Relaxed structures from a DFT study of an N vacancy near the interface of Si3N4 on the polar faces of GaN

They can include metastable forms and reference structures, such as a clean host or a free molecule. Learned potentials proposed many of the starting structures, and made any amorphous part.

A periodic cell (Ga75H21N145Si50, charge +1), relaxed in r2SCAN:
291
Lattice="11.4786 0 0 -0.4415 11.4701 0 -0.2932 -0.2245 23.9293" pbc="T T T"
H 7.278 10.249 0.015
N 10.195 1.219 0.474
N 0.038 6.599 0.544
N 9.183 4.393 0.677
N 4.341 11.04 0.736
N 1.71 0.405 0.844
N 7.013 1.952 0.796
N 6.15 4.978 0.776
N 2.179 8.828 0.829
N 10.556 9.616 0.787
N 3.859 2.672 0.855
N 0.776 3.539 0.852
N 3.07 5.748 0.862
N 8.319 7.343 0.932
N 5.283 8.054 0.893
N 7.438 10.382 1.003
Ga 8.759 2.485 1.253
Ga 9.253 10.957 1.321
Ga 6.551 0.254 1.433
Ga 3.404 0.857 1.446
Ga 0.432 1.653 1.38
Ga 5.709 3.157 1.405
Ga 10.956 4.851 1.418
Ga 4.76 6.244 1.422
Ga 1.792 6.998 1.363
Ga 10.149 7.823 1.351
Ga 0.856 10.159 1.387
Ga 2.601 4.056 1.466
Ga 7.861 5.551 1.469
Ga 3.933 9.312 1.482
Ga 7.013 8.598 1.564
N 0.374 1.73 3.35
N 8.808 2.5 3.274
N 10.975 4.822 3.341
N 10.115 7.838 3.314
N 9.231 10.93 3.301
N 6.545 0.188 3.392
N 3.491 0.931 3.4
N 5.666 3.256 3.368
N 2.582 3.991 3.411
N 7.884 5.545 3.388
N 4.821 6.309 3.39
N 1.7 7.077 3.351
N 3.919 9.354 3.403
N 0.826 10.111 3.363
N 7.011 8.605 3.467
Ga 1.699 0.438 3.985
Ga 10.103 1.232 3.988
Ga 7.022 1.99 3.952
Ga 3.913 2.723 4.021
Ga 0.813 3.503 3.998
Ga 9.218 4.263 3.985
Ga 6.111 5.025 4.021
Ga 3.032 5.797 3.984
Ga -0.044 6.593 4.016
Ga 8.361 7.329 4.02
Ga 2.132 8.85 4.016
Ga 10.542 9.638 3.973
Ga 7.466 10.421 4.002
Ga 4.358 11.145 4.05
Ga 5.237 8.076 4.055
N 7.01 1.994 5.929
N 9.215 4.284 5.939
N 10.536 9.649 5.937
N 1.696 0.459 5.96
N 10.1 1.231 5.955
N 3.907 2.748 5.978
N 0.813 3.516 5.957
N 6.118 5.043 5.967
N 3.026 5.81 5.952
N -0.064 6.585 5.968
N 8.345 7.348 5.963
N 5.231 8.101 5.991
N 2.136 8.875 5.97
N 7.46 10.418 5.959
N 4.349 11.161 5.997
Ga 6.565 0.216 6.586
Ga 3.453 0.971 6.612
Ga 0.389 1.736 6.617
Ga 8.768 2.5 6.575
Ga 5.676 3.256 6.587
Ga 2.58 4.03 6.597
Ga 10.98 4.79 6.59
Ga 7.885 5.561 6.571
Ga 4.786 6.309 6.599
Ga 1.715 7.088 6.594
Ga 10.103 7.882 6.597
Ga 7.006 8.629 6.572
Ga 3.898 9.374 6.605
Ga 0.817 10.155 6.612
Ga 9.225 10.919 6.596
N 8.76 2.517 8.53
N 5.664 3.273 8.546
N 10.981 4.797 8.547
N 7.872 5.588 8.52
N 1.711 7.1 8.544
N 6.99 8.642 8.525
N 6.549 0.214 8.555
N 3.45 0.985 8.576
N 0.398 1.742 8.597
N 2.575 4.041 8.564
N 4.785 6.319 8.553
N 10.097 7.918 8.553
N 3.891 9.372 8.551
N 0.823 10.165 8.591
N 9.225 10.929 8.56
Ga 9.194 4.316 9.133
Ga -0.068 6.609 9.123
Ga 8.326 7.376 9.129
Ga 5.227 8.107 9.145
Ga 10.09 1.252 9.176
Ga 6.992 2.009 9.159
Ga 3.896 2.773 9.202
Ga 0.83 3.532 9.238
Ga 6.114 5.054 9.173
Ga 3.02 5.821 9.205
Ga 2.134 8.873 9.215
Ga 7.455 10.416 9.151
Ga 4.319 11.156 9.155
Ga 1.713 0.459 9.278
Ga 10.552 9.693 9.265
N -0.1 6.643 11.042
N 10.068 1.283 11.117
N 6.979 2.008 11.123
N 9.164 4.364 11.069
N 6.109 5.057 11.142
N 8.316 7.418 11.071
N 5.237 8.103 11.106
N 7.453 10.42 11.123
N 4.285 11.118 11.104
N 3.892 2.791 11.165
N 0.818 3.553 11.244
N 3.022 5.838 11.159
N 2.147 8.848 11.177
N 1.739 0.451 11.288
N 10.566 9.758 11.297
Ga 6.499 0.2 11.627
Ga 8.758 2.578 11.701
Ga 10.932 4.879 11.656
Ga 7.851 5.659 11.726
Ga 10.084 7.926 11.73
Ga 6.976 8.638 11.67
Ga 3.522 1.001 11.817
Ga 0.354 1.734 11.848
Ga 5.664 3.274 11.756
Ga 4.791 6.34 11.781
Ga 1.64 7.056 11.762
Ga 3.915 9.325 11.769
Ga 9.166 11.032 11.823
Ga 2.594 4.085 11.913
Ga 0.926 10.116 12.003
H 4.056 1.17 13.423
H 0.184 1.486 13.378
N 6.291 -0.015 13.481
N 8.825 2.918 13.573
N 10.692 5.182 13.585
N 9.968 7.853 13.63
N 8.007 5.864 13.668
N 5.006 6.279 13.718
N 1.316 7.069 13.66
N 6.958 8.624 13.733
N 9.035 -0.108 13.839
N 5.606 3.221 13.813
N 2.951 4.298 13.782
N 3.983 8.763 13.818
N 1.539 9.765 13.93
H -0.118 4.512 14.005
H 6.574 3.461 14.055
Si 9.039 4.573 14.094
Si 8.399 7.488 14.205
H 4.03 9.707 14.225
Si 7.049 10.47 14.187
Si 4.551 4.71 14.325
Si -0.284 6.809 14.258
Si 5.642 1.326 14.431
H 0.406 2.61 14.399
Si 2.282 8.25 14.421
H 9.363 10.942 14.406
Si 5.332 7.776 14.503
Si 8.763 1.605 14.703
N 0.513 3.339 15.109
Si 2.136 3.882 15.247
Si 0.985 10.574 15.26
N 7.183 1.543 15.409
N 1.671 0.77 15.513
N 10.77 10.646 15.685
N 4.842 0.571 15.844
N 9.137 4.296 15.75
N 10.088 1.751 15.856
N 3.347 2.825 15.909
N 8.438 7.908 15.885
N 6.902 10.381 15.878
N 4.579 5.037 16.027
N -0.453 6.763 16.002
N 2.666 7.717 16.048
Si 10.552 3.396 16.124
Si -0.015 0.807 16.258
Si 3.185 1.207 16.276
N 1.854 5.194 16.345
N 5.568 8.019 16.255
H 9.048 5.09 16.374
Si 6.577 0.346 16.508
Si 7.095 8.791 16.516
Si 3.265 6.128 16.558
Si 9.797 7.613 16.918
N 1.401 9.9 16.86
Si 4.392 3.593 17.029
Si 0.422 5.679 17.133
H 6.527 2.7 17.229
Si -0.25 10.196 17.304
Si 2.455 8.795 17.543
N 11.002 4.157 17.568
N 5.643 2.586 17.726
N 2.779 1.285 17.935
H 6.746 6.17 17.853
Si 4.542 8.152 17.875
N 10.394 8.922 17.948
N -0.008 0.345 17.988
N 9.348 6.451 18.089
N 3.892 6.558 18.112
N 7.413 9.019 18.146
N 7.157 0.429 18.165
H 2.341 0.465 18.325
N 3.371 3.999 18.329
N 0.571 6.666 18.559
H 8.737 2.005 18.776
Si 7.868 6.03 18.802
Si 7.602 10.579 18.887
Si 2.655 2.622 18.993
Si 9.984 3.866 19.005
Si 5.977 1.4 19.088
N 9.67 2.186 19.137
N 8.264 4.428 19.277
Si 3.864 5.309 19.324
N 2.023 8.69 19.348
Si 10.525 0.733 19.44
Si 10.539 6.481 19.358
N 5.042 8.51 19.495
N 9.177 10.738 19.524
Si 6.725 8.362 19.609
Si 10.206 9.293 19.66
N 5.052 0.05 19.789
N 1.217 2.893 19.948
Si 1.591 7.113 19.963
N 5.351 4.736 20.118
N 10.838 4.923 20.051
N 3.75 2.274 20.244
N 2.397 5.597 20.247
N 7.451 6.962 20.242
N 9.914 7.762 20.307
N 6.845 9.967 20.301
N 6.45 2.414 20.416
Si 7.061 4.028 20.411
N 2.17 0.253 20.47
Si 1.765 9.985 20.533
Si 0.997 4.514 20.593
Si 4.957 9.966 20.585
N 0.034 9.829 20.678
Si 3.802 0.655 20.782
Si 4.929 3.224 20.862
Si 1.18 1.525 21.093
N 11.053 0.903 21.197
H -0.319 10.65 21.185
Si 8.713 7.395 21.477
H 0.237 8.176 21.526
N 3.287 9.931 21.494
N 0.72 7.276 21.569
Si 7.361 10.156 21.935
N 7.348 4.325 22.142
N 8.417 0.325 22.189
N 0.712 4.759 22.307
N 8.262 8.778 22.327
N 5.607 10.16 22.301
N 9.532 6.02 22.358
N 4.116 0.89 22.46
H 7.614 0.864 22.532
Si 9.851 1.253 22.531
N 10.116 3.009 22.537
N 4.573 3.571 22.487
H 5.443 6.092 22.537
N 1.71 2.265 22.56
Si -0.173 6.188 22.655
Si 8.96 4.382 22.825
Si 4.128 10.781 22.906
Si 5.789 4.72 22.962
Si 3.452 2.349 23.064
Si 0.385 3.301 23.064
H 1.927 8.592 23.737
H 10.189 9.378 23.695
H 7.974 7.258 23.85
H 5.031 7.869 23.803

A periodic cell (Ga75H21N145Si50, charge -1), relaxed in r2SCAN:
291
Lattice="11.4786 0 0 -0.4415 11.4701 0 -0.2932 -0.2245 23.9293" pbc="T T T"
H 7.208 10.32 0.029
N 10.173 1.197 0.482
N -0.019 6.57 0.575
N 9.146 4.372 0.68
N 6.988 1.952 0.808
N 6.12 4.987 0.773
N 2.158 8.824 0.827
N 10.537 9.604 0.784
N 4.332 11.063 0.815
N 1.693 0.4 0.854
N 3.819 2.688 0.882
N 0.733 3.518 0.876
N 3.036 5.749 0.858
N 8.291 7.341 0.929
N 5.253 8.061 0.885
N 7.415 10.392 1.016
Ga 8.738 2.473 1.252
Ga 9.234 10.947 1.319
Ga 0.404 1.635 1.393
Ga 5.683 3.166 1.401
Ga 10.914 4.833 1.431
Ga 4.729 6.248 1.413
Ga 1.755 6.996 1.352
Ga 10.117 7.816 1.356
Ga 0.837 10.154 1.385
Ga 6.541 0.267 1.477
Ga 3.378 0.872 1.469
Ga 2.56 4.063 1.474
Ga 7.834 5.55 1.46
Ga 6.989 8.603 1.547
Ga 3.907 9.313 1.491
N 8.795 2.503 3.27
N 10.955 4.821 3.347
N 1.684 7.081 3.34
N 10.099 7.842 3.312
N 9.221 10.931 3.295
N 6.536 0.2 3.417
N 3.475 0.942 3.413
N 0.36 1.729 3.355
N 5.651 3.265 3.364
N 2.562 4.001 3.413
N 7.869 5.549 3.378
N 4.804 6.317 3.378
N 3.904 9.357 3.406
N 0.815 10.114 3.358
N 6.996 8.611 3.452
Ga 1.685 0.441 3.992
Ga 10.088 1.235 3.987
Ga 7.011 2.007 3.959
Ga 3.9 2.736 4.023
Ga 0.797 3.506 4.002
Ga 9.2 4.267 3.986
Ga 6.096 5.034 4.016
Ga 3.018 5.805 3.981
Ga -0.058 6.595 4.011
Ga 8.344 7.334 4.011
Ga 5.226 8.081 4.05
Ga 2.119 8.852 4.015
Ga 10.53 9.642 3.968
Ga 7.458 10.424 4.001
Ga 4.343 11.152 4.052
N 10.096 1.247 5.942
N 7.009 2.017 5.923
N 0.812 3.529 5.95
N 9.212 4.296 5.93
N 3.028 5.82 5.94
N 8.344 7.358 5.945
N 10.535 9.661 5.918
N 7.461 10.432 5.946
N 1.693 0.471 5.954
N 3.907 2.762 5.97
N 6.116 5.056 5.954
N -0.064 6.594 5.953
N 5.233 8.111 5.978
N 2.137 8.884 5.96
N 4.346 11.172 5.987
Ga 6.563 0.235 6.573
Ga 3.453 0.985 6.609
Ga 0.385 1.751 6.614
Ga 8.768 2.516 6.577
Ga 5.674 3.274 6.592
Ga 2.58 4.042 6.597
Ga 10.977 4.802 6.588
Ga 7.883 5.573 6.569
Ga 4.788 6.322 6.598
Ga 1.715 7.095 6.585
Ga 10.104 7.894 6.584
Ga 7.01 8.642 6.563
Ga 3.904 9.385 6.602
Ga 0.815 10.164 6.604
Ga 9.229 10.934 6.586
N 6.556 0.249 8.519
N 8.772 2.541 8.519
N 5.671 3.296 8.539
N 2.586 4.055 8.55
N 10.99 4.814 8.532
N 7.882 5.605 8.503
N 4.8 6.335 8.539
N 1.724 7.106 8.52
N 10.114 7.936 8.522
N 7.015 8.668 8.496
N 3.914 9.388 8.535
N 9.244 10.958 8.529
N 3.46 1.004 8.555
N 0.405 1.768 8.575
N 0.829 10.178 8.56
Ga 9.204 4.339 9.141
Ga -0.059 6.626 9.111
Ga 8.347 7.396 9.119
Ga 5.264 8.121 9.142
Ga 7.467 10.456 9.122
Ga 4.337 11.182 9.148
Ga 10.102 1.277 9.177
Ga 7.005 2.035 9.157
Ga 3.905 2.787 9.212
Ga 0.843 3.552 9.239
Ga 6.131 5.075 9.182
Ga 3.036 5.832 9.2
Ga 2.147 8.887 9.182
Ga 1.719 0.477 9.252
Ga 10.555 9.711 9.252
N -0.079 6.658 11.017
N 8.364 7.44 11.03
N 7.477 10.504 11.045
N 10.094 1.324 11.107
N 7.007 2.055 11.105
N 9.187 4.394 11.065
N 6.141 5.079 11.139
N 3.045 5.847 11.139
N 5.312 8.114 11.078
N 2.166 8.862 11.116
N 4.316 11.152 11.078
N 1.736 0.472 11.211
N 3.908 2.804 11.16
N 0.843 3.58 11.231
N 10.566 9.781 11.256
Ga 6.523 0.245 11.623
Ga 8.784 2.614 11.72
Ga 5.678 3.295 11.742
Ga 10.955 4.903 11.661
Ga 7.881 5.71 11.744
Ga 1.661 7.07 11.717
Ga 10.117 7.947 11.741
Ga 7.064 8.712 11.667
Ga 3.962 9.341 11.687
Ga 3.505 0.999 11.847
Ga 0.386 1.756 11.832
Ga 4.82 6.364 11.784
Ga 9.177 11.069 11.816
Ga 2.619 4.099 11.931
Ga 0.931 10.144 11.932
H 3.742 1.068 13.403
H 0.28 1.525 13.369
N 6.438 0.128 13.485
N 7.436 8.91 13.521
N 8.88 2.969 13.589
N 10.751 5.186 13.588
N 1.364 7.062 13.624
N 10.094 7.853 13.629
N 3.975 8.8 13.596
N 8.076 5.947 13.661
N 4.912 6.2 13.678
N 9.154 0.026 13.843
N 5.662 3.22 13.825
N 2.958 4.231 13.814
N 1.488 9.801 13.805
H 6.621 3.547 14.01
H -0.079 4.496 14.007
Si 9.082 4.639 14.107
H 4.071 9.698 14.095
Si 7.203 10.516 14.15
Si 8.476 7.639 14.175
Si 2.31 8.32 14.234
Si -0.215 6.801 14.27
Si 4.544 4.667 14.359
H 9.476 11.03 14.38
Si 5.893 1.443 14.504
H 0.497 2.625 14.462
Si 8.895 1.647 14.725
Si 4.809 7.587 14.691
N 0.561 3.385 15.141
Si 1.005 10.524 15.22
Si 2.167 3.921 15.308
N 7.349 1.593 15.505
N 1.728 0.709 15.564
N 3.205 7.653 15.666
N 10.801 10.61 15.7
N 4.987 0.758 15.826
N 9.209 4.317 15.757
N 6.975 10.39 15.85
N 10.199 1.756 15.907
N 5.788 7.859 15.934
N 8.534 7.981 15.874
N 3.33 2.825 15.979
N -0.39 6.753 16.032
N 4.604 5.01 16.094
Si 10.619 3.41 16.15
Si 0.046 0.734 16.318
Si 3.265 1.172 16.271
H 9.097 5.087 16.405
N 1.914 5.286 16.388
Si 7.058 8.74 16.425
Si 6.664 0.321 16.506
Si 3.37 6.171 16.64
Si 3.2 9.347 16.714
N 1.422 9.598 16.674
Si 9.816 7.591 16.909
Si 4.389 3.57 17.091
Si 0.469 5.708 17.195
H 6.495 2.642 17.254
Si -0.13 10.04 17.269
N 11.043 4.159 17.608
N 5.645 2.605 17.82
H 6.716 6.108 17.79
N 0.081 0.219 18.028
N 2.865 1.216 17.963
N 10.408 8.866 17.973
N 9.327 6.413 18.074
N 7.221 8.97 18.118
N 7.135 0.39 18.202
H 2.451 0.376 18.34
N 3.729 6.578 18.285
N 3.333 3.951 18.38
H 8.762 1.918 18.708
N 0.547 6.645 18.674
Si 3.576 8.244 18.739
Si 7.825 5.999 18.755
Si 7.546 10.49 18.887
Si 2.637 2.551 19.016
Si 9.962 3.814 18.995
Si 5.967 1.359 19.125
N 9.686 2.116 19.091
N 8.228 4.393 19.272
Si 10.53 0.646 19.411
Si 3.772 5.245 19.402
Si 10.482 6.424 19.373
N 9.143 10.669 19.513
Si 6.537 8.309 19.565
Si 10.192 9.233 19.656
N 2.187 8.526 19.773
N 4.866 8.497 19.825
N 5.039 0.03 19.895
N 1.168 2.809 19.956
N 10.771 4.858 20.085
Si 1.503 7.005 20.139
N 5.294 4.702 20.158
N 7.366 6.936 20.191
N 3.683 2.249 20.324
N 9.858 7.708 20.319
N 6.799 9.897 20.323
Si 7.011 4.009 20.401
N 2.321 5.486 20.365
N 6.413 2.385 20.462
N 2.161 0.184 20.559
Si 0.919 4.42 20.629
N 0.018 9.753 20.718
Si 1.768 9.917 20.738
Si 4.961 9.986 20.752
Si 3.781 0.635 20.87
Si 4.894 3.187 20.903
Si 1.151 1.465 21.118
N 11.025 0.839 21.207
H -0.352 10.594 21.182
Si 8.625 7.351 21.447
H 0.156 8.126 21.615
N 0.619 7.216 21.687
N 3.279 9.976 21.706
Si 7.357 10.104 21.941
N 7.294 4.304 22.144
N 8.414 0.271 22.187
N 0.618 4.708 22.343
N 9.448 5.976 22.374
N 8.216 8.711 22.353
N 5.637 10.219 22.408
H 7.601 0.804 22.514
N 4.122 0.931 22.536
Si 9.829 1.206 22.52
N 10.057 2.957 22.548
N 4.523 3.589 22.518
H 5.419 6.109 22.543
N 1.661 2.239 22.586
Si -0.277 6.128 22.698
Si 8.901 4.341 22.823
Si 5.75 4.729 22.954
Si 4.141 10.835 23.004
Si 3.406 2.371 23.09
Si 0.323 3.252 23.09
H 1.919 8.594 23.735
H 10.17 9.36 23.692
H 7.962 7.27 23.846
H 4.994 7.881 23.794

A periodic cell (Ga75H21N145Si50, charge -1), relaxed in r2SCAN:
291
Lattice="11.4786 0 0 -0.4415 11.4701 0 -0.2932 -0.2245 23.9293" pbc="T T T"
H 7.21 10.319 0.027
N 10.175 1.196 0.48
N -0.016 6.568 0.573
N 9.148 4.37 0.679
N 6.99 1.951 0.806
N 6.122 4.986 0.772
N 2.16 8.822 0.825
N 10.539 9.602 0.782
N 4.334 11.061 0.813
N 1.696 0.399 0.853
N 3.821 2.686 0.88
N 0.735 3.517 0.874
N 3.038 5.747 0.856
N 8.293 7.339 0.928
N 5.255 8.059 0.883
N 7.417 10.39 1.014
Ga 8.74 2.472 1.25
Ga 1.757 6.994 1.35
Ga 9.236 10.945 1.318
Ga 0.406 1.633 1.391
Ga 5.685 3.164 1.399
Ga 10.916 4.831 1.429
Ga 4.732 6.246 1.411
Ga 10.119 7.814 1.355
Ga 0.839 10.152 1.384
Ga 6.543 0.265 1.475
Ga 3.38 0.87 1.467
Ga 2.562 4.061 1.472
Ga 7.836 5.548 1.458
Ga 6.991 8.601 1.546
Ga 3.91 9.312 1.489
N 8.797 2.501 3.268
N 10.957 4.82 3.345
N 1.686 7.08 3.339
N 10.101 7.84 3.31
N 9.223 10.93 3.294
N 6.538 0.198 3.416
N 3.477 0.94 3.411
N 0.362 1.728 3.353
N 5.653 3.263 3.362
N 2.564 3.999 3.412
N 7.871 5.547 3.376
N 4.807 6.315 3.376
N 3.906 9.356 3.404
N 0.817 10.112 3.356
N 6.999 8.61 3.451
Ga 1.687 0.439 3.99
Ga 10.09 1.234 3.985
Ga 7.013 2.005 3.957
Ga 3.902 2.734 4.021
Ga 0.799 3.504 4
Ga 9.202 4.265 3.984
Ga 6.098 5.032 4.014
Ga 3.02 5.804 3.979
Ga -0.056 6.593 4.009
Ga 8.346 7.332 4.009
Ga 5.228 8.08 4.048
Ga 2.121 8.85 4.014
Ga 10.533 9.64 3.966
Ga 7.461 10.422 4
Ga 4.346 11.15 4.05
N 10.099 1.245 5.94
N 7.011 2.015 5.921
N 0.814 3.527 5.948
N 9.214 4.295 5.928
N 3.03 5.818 5.938
N 8.346 7.356 5.944
N 10.537 9.659 5.916
N 7.463 10.43 5.944
N 1.695 0.469 5.952
N 3.909 2.761 5.969
N 6.119 5.055 5.952
N -0.062 6.592 5.951
N 5.235 8.109 5.976
N 2.139 8.882 5.958
N 4.348 11.171 5.985
Ga 6.565 0.233 6.571
Ga 3.455 0.983 6.607
Ga 0.387 1.749 6.612
Ga 8.77 2.514 6.576
Ga 5.676 3.272 6.59
Ga 2.582 4.04 6.595
Ga 10.979 4.8 6.586
Ga 7.885 5.571 6.567
Ga 4.79 6.32 6.596
Ga 1.717 7.093 6.584
Ga 10.106 7.892 6.582
Ga 7.012 8.64 6.561
Ga 3.906 9.383 6.6
Ga 0.817 10.162 6.602
Ga 9.231 10.932 6.584
N 6.558 0.247 8.517
N 8.774 2.539 8.517
N 5.673 3.294 8.537
N 2.588 4.053 8.548
N 10.992 4.812 8.53
N 7.884 5.603 8.502
N 4.802 6.333 8.537
N 1.726 7.104 8.518
N 10.116 7.934 8.52
N 7.017 8.666 8.494
N 3.916 9.386 8.534
N 9.246 10.956 8.527
N 3.462 1.002 8.553
N 0.407 1.766 8.573
N 0.831 10.176 8.558
Ga 9.206 4.337 9.14
Ga -0.057 6.624 9.11
Ga 8.349 7.394 9.118
Ga 5.266 8.12 9.14
Ga 7.469 10.455 9.12
Ga 4.339 11.18 9.147
Ga 10.104 1.275 9.175
Ga 7.007 2.034 9.155
Ga 3.907 2.785 9.21
Ga 0.845 3.551 9.237
Ga 6.133 5.073 9.181
Ga 3.038 5.83 9.198
Ga 2.148 8.885 9.18
Ga 1.721 0.475 9.25
Ga 10.557 9.709 9.25
N -0.077 6.656 11.015
N 8.366 7.438 11.028
N 7.479 10.502 11.043
N 10.097 1.322 11.105
N 7.009 2.053 11.103
N 9.189 4.392 11.063
N 6.143 5.077 11.137
N 3.047 5.845 11.137
N 5.314 8.112 11.076
N 2.168 8.861 11.114
N 4.318 11.15 11.077
N 1.739 0.47 11.209
N 3.91 2.802 11.158
N 0.845 3.579 11.229
N 10.568 9.779 11.254
Ga 6.525 0.243 11.621
Ga 8.786 2.612 11.718
Ga 5.68 3.293 11.74
Ga 10.957 4.901 11.659
Ga 7.883 5.708 11.743
Ga 1.663 7.068 11.715
Ga 10.118 7.945 11.739
Ga 7.066 8.71 11.665
Ga 3.964 9.339 11.685
Ga 3.507 0.997 11.846
Ga 0.388 1.754 11.83
Ga 4.822 6.362 11.782
Ga 9.179 11.067 11.814
Ga 2.621 4.098 11.929
Ga 0.933 10.142 11.93
H 3.744 1.067 13.401
H 0.282 1.524 13.367
N 6.44 0.127 13.483
N 7.438 8.909 13.519
N 8.882 2.968 13.587
N 10.753 5.184 13.586
N 1.366 7.06 13.622
N 10.096 7.851 13.627
N 3.977 8.798 13.594
N 8.078 5.945 13.659
N 4.914 6.199 13.676
N 9.156 0.024 13.841
N 5.664 3.219 13.823
N 2.96 4.23 13.812
N 1.49 9.799 13.803
H 6.623 3.545 14.009
H -0.077 4.494 14.005
Si 9.084 4.637 14.105
H 4.073 9.697 14.092
Si 7.205 10.514 14.148
Si 8.478 7.637 14.173
Si 2.312 8.318 14.232
Si -0.212 6.799 14.268
Si 4.546 4.666 14.357
H 9.478 11.028 14.378
Si 5.895 1.442 14.503
H 0.498 2.623 14.46
Si 8.897 1.645 14.723
Si 4.811 7.585 14.689
N 0.563 3.384 15.139
Si 1.007 10.522 15.218
Si 2.169 3.92 15.306
N 7.351 1.591 15.504
N 1.73 0.707 15.562
N 3.207 7.651 15.664
N 10.803 10.608 15.698
N 4.989 0.756 15.824
N 9.211 4.315 15.755
N 6.977 10.388 15.848
N 10.201 1.754 15.905
N 5.791 7.857 15.931
N 8.536 7.979 15.872
N 3.333 2.823 15.977
N -0.388 6.751 16.03
Si 10.621 3.408 16.149
N 4.606 5.008 16.092
Si 0.048 0.733 16.316
Si 3.267 1.17 16.269
H 9.099 5.086 16.403
N 1.917 5.284 16.386
Si 7.061 8.739 16.423
Si 6.666 0.319 16.504
Si 3.372 6.17 16.638
Si 3.202 9.345 16.713
N 1.424 9.597 16.672
Si 9.818 7.59 16.907
Si 4.391 3.568 17.089
Si 0.471 5.706 17.193
H 6.497 2.64 17.252
Si -0.128 10.038 17.267
N 11.045 4.157 17.606
N 5.647 2.604 17.818
H 6.718 6.106 17.788
N 0.084 0.217 18.026
N 2.868 1.214 17.961
N 10.411 8.864 17.972
N 9.329 6.412 18.072
N 7.223 8.968 18.116
N 7.137 0.388 18.2
H 2.453 0.374 18.338
N 3.731 6.577 18.283
N 3.334 3.95 18.378
H 8.764 1.916 18.707
N 0.549 6.643 18.672
Si 3.579 8.242 18.737
Si 7.827 5.998 18.754
Si 7.548 10.488 18.885
Si 2.639 2.55 19.014
Si 9.964 3.812 18.993
Si 5.969 1.357 19.123
N 9.688 2.114 19.089
N 8.23 4.391 19.27
Si 10.532 0.644 19.409
Si 3.774 5.243 19.401
Si 10.485 6.422 19.371
N 9.145 10.667 19.511
Si 6.539 8.307 19.564
Si 10.194 9.232 19.654
N 2.189 8.524 19.772
N 4.868 8.495 19.824
N 5.042 0.028 19.893
N 1.17 2.807 19.955
N 10.774 4.856 20.083
Si 1.505 7.003 20.137
N 5.297 4.701 20.156
N 7.368 6.934 20.189
N 3.686 2.247 20.321
N 9.86 7.707 20.317
N 6.801 9.895 20.321
Si 7.013 4.008 20.399
N 2.323 5.484 20.363
N 6.415 2.383 20.46
N 2.164 0.182 20.558
Si 0.921 4.418 20.627
N 0.02 9.751 20.717
Si 1.77 9.915 20.736
Si 4.963 9.984 20.75
Si 3.783 0.634 20.868
Si 4.896 3.185 20.901
Si 1.153 1.464 21.117
N 11.027 0.837 21.205
H -0.349 10.592 21.18
Si 8.627 7.349 21.445
H 0.158 8.124 21.613
N 0.621 7.215 21.685
N 3.282 9.974 21.704
Si 7.36 10.102 21.939
N 7.296 4.302 22.142
N 8.416 0.269 22.186
N 0.62 4.706 22.341
N 9.45 5.975 22.372
N 8.218 8.71 22.352
N 5.639 10.217 22.406
H 7.604 0.802 22.512
N 4.125 0.929 22.535
Si 9.831 1.204 22.518
N 10.059 2.955 22.546
N 4.525 3.587 22.516
H 5.422 6.107 22.541
N 1.663 2.237 22.584
Si -0.274 6.127 22.696
Si 8.903 4.34 22.822
Si 5.753 4.727 22.953
Si 4.144 10.833 23.002
Si 3.409 2.369 23.089
Si 0.325 3.25 23.089
H 1.921 8.592 23.733
H 10.172 9.358 23.69
H 7.964 7.269 23.845
H 4.996 7.879 23.792
